Relaxed point defects in BaCu2Se2 (Pnma)

Each is one defect in a periodic cell, named by the atoms that it adds and removes. Nearby atoms may have rearranged, and its site needn't be the most stable one. Unless it was free, the lattice is the bulk crystal's, which may come from another functional.

Cu in place of one Se atom (Ba12Cu25Se23, charge -2, atomic moments summing to 0.5 μB), relaxed in r2SCAN:
60
Lattice="-9.5761 0 0 0 0 -10.7834 0 -12.5932 0" pbc="T T T"
Cu -4.171 -11.532 -10.384
Se -1.567 -11.537 -10.355
Se -1.546 -7.34 -10.382
Se -1.546 -3.133 -10.385
Cu -4.066 -7.379 -10.314
Cu -4.067 -3.139 -10.311
Cu -0.521 -9.446 -9.634
Cu -0.55 -5.231 -9.578
Cu -0.506 -1.027 -9.63
Ba -7.186 -11.549 -8.98
Se -4.568 -9.39 -8.865
Ba -7.255 -7.374 -8.87
Se -4.594 -5.257 -8.947
Ba -7.262 -3.136 -8.858
Se -4.575 -1.137 -8.86
Ba -2.513 -11.541 -7.306
Ba -2.459 -7.339 -7.316
Ba -2.456 -3.162 -7.314
Se -9.382 -9.451 -7.246
Se -9.366 -5.254 -7.218
Se -9.38 -1.047 -7.236
Cu -5.331 -5.23 -6.583
Cu -5.285 -9.431 -6.528
Cu -5.281 -1.079 -6.524
Cu -8.837 -11.527 -5.878
Se -6.343 -11.547 -5.918
Cu -8.847 -7.376 -5.843
Se -6.341 -7.331 -5.786
Se -6.353 -3.162 -5.773
Cu -8.861 -3.132 -5.825
Se -3.239 -9.411 -5
Se -3.269 -5.251 -4.982
Se -3.242 -1.085 -5.001
Cu -0.722 -9.447 -4.917
Cu -0.731 -5.23 -4.913
Cu -0.723 -1.072 -4.915
Cu -4.268 -7.341 -4.185
Cu -4.249 -3.159 -4.182
Cu -4.393 -11.532 -4.066
Se -0.199 -11.552 -3.577
Se -0.231 -7.343 -3.562
Ba -6.988 -9.492 -3.461
Se -0.237 -3.146 -3.548
Ba -6.985 -1.009 -3.454
Ba -7.134 -5.248 -3.443
Ba -2.47 -9.488 -1.93
Ba -2.342 -5.241 -1.908
Ba -2.474 -0.987 -1.926
Cu -4.997 -11.545 -1.815
Se -5.026 -7.299 -1.816
Se -5.023 -3.173 -1.816
Cu -9.071 -11.549 -1.206
Cu -9.072 -7.366 -1.212
Cu -9.071 -3.147 -1.205
Cu -5.49 -9.562 -0.472
Cu -5.528 -5.221 -0.461
Se -8.065 -9.444 -0.432
Se -8.077 -5.254 -0.392
Se -8.06 -1.065 -0.428
Cu -5.479 -0.929 -0.443

Cu in place of one Ba atom (Ba11Cu25Se24, charge -1), loosely relaxed in r2SCAN:
60
Lattice="-9.5761 0 0 0 0 -10.7834 0 -12.5932 0" pbc="T T T"
Se -1.586 -11.539 -10.382
Cu -4.044 -7.272 -10.406
Se -1.552 -7.347 -10.375
Cu -4.047 -3.25 -10.403
Se -1.555 -3.131 -10.373
Cu -4.121 -11.523 -10.317
Cu -0.501 -9.487 -9.592
Cu -0.562 -5.232 -9.579
Cu -0.492 -0.98 -9.582
Se -4.578 -9.424 -8.982
Se -4.631 -5.26 -8.965
Se -4.583 -1.065 -8.986
Ba -7.306 -7.464 -8.893
Ba -7.31 -3.047 -8.897
Cu -5.599 -11.543 -8.167
Ba -2.373 -11.534 -7.308
Ba -2.49 -7.36 -7.324
Ba -2.499 -3.147 -7.322
Se -9.408 -9.431 -7.221
Se -9.387 -5.255 -7.226
Se -9.406 -1.068 -7.21
Cu -5.338 -9.453 -6.609
Cu -5.388 -5.238 -6.607
Cu -5.321 -1.044 -6.6
Cu -8.838 -11.533 -5.995
Se -6.393 -11.545 -5.873
Cu -8.862 -7.369 -5.872
Cu -8.87 -3.144 -5.877
Se -6.334 -7.352 -5.821
Se -6.341 -3.14 -5.824
Se -3.297 -9.45 -4.987
Se -3.303 -5.253 -4.972
Cu -0.781 -5.231 -4.954
Se -3.311 -1.053 -4.973
Cu -0.77 -9.451 -4.944
Cu -0.788 -1.072 -4.944
Cu -4.289 -11.53 -4.207
Cu -4.277 -7.364 -4.187
Cu -4.285 -3.155 -4.186
Se -0.225 -11.551 -3.614
Se -0.236 -7.337 -3.578
Se -0.238 -3.159 -3.571
Ba -7.157 -9.46 -3.477
Ba -7.148 -5.261 -3.486
Ba -7.159 -1.041 -3.477
Se -5.035 -11.536 -1.853
Ba -2.332 -9.44 -1.918
Ba -2.321 -5.252 -1.918
Ba -2.333 -1.039 -1.902
Se -5.049 -7.347 -1.843
Se -5.052 -3.134 -1.839
Cu -9.086 -11.546 -1.199
Cu -9.037 -7.384 -1.211
Cu -9.023 -3.137 -1.206
Cu -5.602 -5.235 -0.479
Cu -5.6 -1.014 -0.453
Se -8.092 -9.486 -0.414
Cu -5.609 -9.471 -0.449
Se -8.1 -5.258 -0.408
Se -8.093 -1.023 -0.42
